Relaxed surfaces of SiVRu2 (P4/mmm)

Miller indices refer to the conventional cell with roughly a = 2.9 Å, c = 6.2 Å. A slab's termination, or an adsorbate's site, needn't be the most stable one. Unless it was free, the lattice is the bulk crystal's, which may come from another functional.

A (001) slab (8 Ru, 4 Si and 4 V atoms), relaxed in r2SCAN:
16
Lattice="4.1496 0 0 0 4.1496 0 0 0 26.5082" pbc="T T F"
Si 0 0 7.579
Ru 2.075 0 8.829
Ru 0 2.075 8.829
V 2.075 2.075 10.193
V 0 0 10.268
Ru 2.075 0 11.84
Ru 0 2.075 11.84
Si 2.075 2.075 13.237
Si 0 0 13.271
Ru 2.075 0 14.668
Ru 0 2.075 14.668
V 2.075 2.075 16.24
V 0 0 16.315
Ru 2.075 0 17.679
Ru 0 2.075 17.679
Si 2.075 2.075 18.929

A (001) slab (4 Ru, 2 Si and 2 V atoms, net moment 1.7 μB), relaxed in r2SCAN with the first 4 atoms held:
8
Lattice="2.9342 0 0 0 2.9342 0 0 0 25.0993" pbc="T T F"
V 0 0 10.267
Ru 1.467 1.467 11.845
Si 0 0 13.254
Ru 1.467 1.467 14.663
Si 0 0 7.336
Ru 1.467 1.467 8.601
V 0 0 16.318
Ru 1.467 1.467 17.554

A (102) slab (20 Ru, 10 Si and 10 V atoms), relaxed in r2SCAN:
40
Lattice="2.9342 0 0 0 16.7485 0 0 0 23.0516" pbc="T T F"
Si 0 2.108 7.329
V 0 6.358 7.291
Si 0 10.482 7.329
V 0 14.732 7.291
Ru 1.467 4.113 7.417
Ru 1.467 12.487 7.417
Ru 1.467 0.101 7.554
Ru 1.467 8.475 7.554
V 0 4.265 9.313
V 0 12.639 9.313
Si 0 0.075 9.444
Si 0 8.449 9.444
Ru 1.467 2.15 9.513
Ru 1.467 6.358 9.479
Ru 1.467 10.524 9.513
Ru 1.467 14.732 9.479
V 0 2.131 11.526
Si 0 6.318 11.526
Ru 1.467 8.357 11.488
V 0 10.505 11.526
Si 0 14.692 11.526
Ru 1.467 16.731 11.488
Ru 1.467 4.279 11.563
Ru 1.467 12.653 11.563
Ru 1.467 2.112 13.539
Ru 1.467 10.486 13.539
Si 0 4.187 13.607
Ru 1.467 6.278 13.572
Si 0 12.561 13.607
Ru 1.467 14.652 13.572
V 0 8.371 13.739
V 0 16.745 13.739
Ru 1.467 4.161 15.497
Ru 1.467 12.535 15.497
Ru 1.467 0.149 15.634
Ru 1.467 8.523 15.634
Si 0 2.154 15.722
Si 0 10.528 15.722
V 0 6.278 15.761
V 0 14.652 15.761

A (111) slab (24 Ru, 12 Si and 12 V atoms), relaxed in r2SCAN:
48
Lattice="4.1496 0 0 0 12.6483 0 0 0 26.3197" pbc="T T F"
V 0 10.244 7.342
Ru 0 5.155 8.047
Si 0 0.318 8.123
Ru 2.075 11.499 8.05
Si 2.075 6.504 8.215
Ru 0 7.865 8.816
Ru 2.075 1.497 8.905
V 0 2.962 9.023
V 2.075 9.194 8.982
Ru 2.075 4.367 9.826
Ru 0 10.686 9.81
Si 0 5.708 10.269
Si 2.075 12.057 10.308
Ru 2.075 7.09 10.739
Ru 0 0.742 10.774
V 2.075 2.232 11.104
V 0 8.548 11.07
Ru 0 3.602 11.728
Ru 2.075 9.959 11.699
Si 2.075 4.976 12.169
Si 0 11.319 12.214
Ru 2.075 0.033 12.694
Ru 0 6.349 12.655
V 2.075 7.782 13.146
V 0 1.463 13.174
Ru 0 9.213 13.626
Ru 2.075 2.895 13.665
Si 2.075 10.574 14.105
Si 0 4.269 14.15
Ru 2.075 5.641 14.592
Ru 0 11.935 14.62
V 2.075 0.697 15.25
V 0 7.013 15.215
Ru 2.075 8.502 15.545
Ru 0 2.155 15.58
Si 0 9.836 16.012
Si 2.075 3.538 16.05
Ru 0 4.876 16.493
Ru 2.075 11.207 16.51
V 0 0.052 17.339
V 2.075 6.283 17.296
Ru 0 7.747 17.414
Ru 2.075 1.38 17.503
Si 0 2.741 18.104
Si 2.075 8.926 18.197
Ru 2.075 4.088 18.273
Ru 0 10.393 18.269
V 2.075 11.649 18.978
